Relaxed crystal structures

CaLaH5 (P4/mmm), relaxed in r2SCAN:
{"group": "P4/mmm", "cell": {"a": 3.761, "c": 5.787}, "sites": [["La", "1a", 0, 0, 0], ["Ca", "1d", 0.5, 0.5, 0.5], ["H", "4i", 0, 0.5, 0.2722], ["H", "1c", 0.5, 0.5, 0]]}

CaLaH5 (R3m), relaxed in r2SCAN:
{"group": "R3m", "cell": {"a": 3.907, "c": 19.271}, "sites": [["La", "3a", 0, 0, 0], ["Ca", "3a", 0, 0, 0.5101], ["H", "3a", 0, 0, 0.1266], ["H", "3a", 0, 0, 0.3892], ["H", "3a", 0, 0, 0.6378], ["H", "3a", 0, 0, 0.8743], ["H", "3a", 0, 0, 0.2737]]}

Ba2CaH6 (I4/mmm), relaxed in r2SCAN:
{"group": "I4/mmm", "cell": {"a": 4.387, "c": 15.72}, "sites": [["Ca", "2a", 0, 0, 0], ["Ba", "4e", 0, 0, 0.336], ["H", "4c", 0, 0.5, 0], ["H", "4e", 0, 0, 0.1416], ["H", "4d", 0, 0.5, 0.25]]}

Ca2La3H13 (C2/m), relaxed in r2SCAN:
{"group": "I2/m", "cell": {"a": 8.734, "b": 5.349, "c": 8.94, "beta": 90.77}, "sites": [["La", "2a", 0, 0, 0], ["La", "4i", 0.2185, 0, 0.3972], ["Ca", "4i", 0.5985, 0, 0.191], ["H", "4h", 0.5, 0.2708, 0], ["H", "8j", 0.0779, 0.234, 0.2155], ["H", "8j", 0.7967, 0.2513, 0.1135], ["H", "2b", 0, 0.5, 0], ["H", "4i", 0.729, 0, 0.8863]]}

Ca2Y3H13 (C2/m), relaxed in r2SCAN:
{"group": "I2/m", "cell": {"a": 8.206, "b": 5.196, "c": 8.328, "beta": 90.81}, "sites": [["Y", "2a", 0, 0, 0], ["Y", "4i", 0.2163, 0, 0.3933], ["Ca", "4i", 0.5929, 0, 0.1933], ["H", "4h", 0.5, 0.2859, 0], ["H", "8j", 0.0854, 0.2231, 0.2085], ["H", "8j", 0.7996, 0.249, 0.1033], ["H", "2b", 0, 0.5, 0], ["H", "4i", 0.7116, 0, 0.88]]}

Ba2CaH6 (P-3), relaxed in r2SCAN:
{"group": "P-3", "cell": {"a": 6.371, "c": 4.274}, "sites": [["Ca", "1a", 0, 0, 0], ["Ba", "2d", "1/3", "2/3", 0.7301], ["H", "6g", 0.2551, 0.8928, 0.233]]}
